Relaxed surfaces of Zr7N6Cl2 (P-3m1)

Miller indices refer to the conventional cell with roughly a = 3.3 Å, c = 22.4 Å. A slab's termination, or an adsorbate's site, needn't be the most stable one. Unless it was free, the lattice is the bulk crystal's, which may come from another functional.

A (0001) slab (2 Cl, 6 N and 7 Zr atoms), relaxed in r2SCAN:
15
Lattice="3.2765 0 0 -1.6382 2.8375 0 0 0 34.2438" pbc="T T F"
Cl 1.638 0.946 7.502
Zr 0 0 9.333
N 0 1.892 10.566
Zr 1.638 0.946 11.834
N 0 0 13.181
Zr 0 1.892 14.504
N 1.638 0.946 15.805
Zr 0 0 17.122
N 0 1.892 18.439
Zr 1.638 0.946 19.74
N 0 0 21.062
Zr 0 1.892 22.41
N 1.638 0.946 23.678
Zr 0 0 24.911
Cl 0 1.892 26.742
